Relaxed surfaces of K2MgAu9 (Pmm2)

Miller indices refer to the conventional cell with roughly a = 5.7 Å, b = 4.5 Å, c = 10.0 Å. A slab's termination, or an adsorbate's site, needn't be the most stable one. Unless it was free, the lattice is the bulk crystal's, which may come from another functional.

A (001) slab with OH added as an adsorbate (Au18HK4Mg2O), relaxed in RPBE with the first 14 atoms held:
26
Lattice="4.5428 5.961 0 -4.5428 5.961 0 0 0 24.0883" pbc="T T F"
Au 0 0 6.745
Au 0 5.961 6.745
Au -2.271 4.47 7.319
Au 2.271 4.47 7.319
Au -2.271 7.452 7.319
Au 2.271 7.452 7.319
Mg 0 2.98 7.834
Mg 0 8.941 7.834
Au -2.271 2.98 9.837
Au 2.271 2.98 9.837
K 0 0 9.98
K 0 5.961 9.98
Au 0 2.98 11.523
Au 0 8.941 11.523
Au 2.271 7.42 12.349
Au -2.271 4.461 12.368
Au 2.271 4.483 12.409
Au -2.271 7.551 12.643
Au 0.037 6 13.281
Au 4.506 6 13.281
Au -2.272 5.861 14.872
Au 2.272 5.824 15.067
K -0.164 3.019 15.363
K 0.168 8.979 15.368
O -2.266 4.361 16.495
H -2.265 4.845 17.335

A (001) slab with CO added as an adsorbate (Au18CK4Mg2O), relaxed in RPBE with the first 14 atoms held:
26
Lattice="4.5428 5.961 0 -4.5428 5.961 0 0 0 24.0883" pbc="T T F"
Au 0 0 6.745
Au 0 5.961 6.745
Au -2.271 4.47 7.319
Au 2.271 4.47 7.319
Au -2.271 7.452 7.319
Au 2.271 7.452 7.319
Mg 0 2.98 7.834
Mg 0 8.941 7.834
Au -2.271 2.98 9.837
Au 2.271 2.98 9.837
K 0 0 9.98
K 0 5.961 9.98
Au 0 2.98 11.523
Au 0 8.941 11.523
Au -2.271 4.514 12.377
Au -2.271 7.408 12.377
Au 2.272 4.37 12.566
Au 2.272 7.552 12.566
Au -4.516 5.961 13.301
Au -0.027 5.961 13.306
Au 2.273 5.961 14.901
K 0.002 2.978 15.138
Au -2.272 5.961 15.113
K 0.002 8.944 15.138
C 2.291 5.961 16.838
O 2.308 5.961 18.004
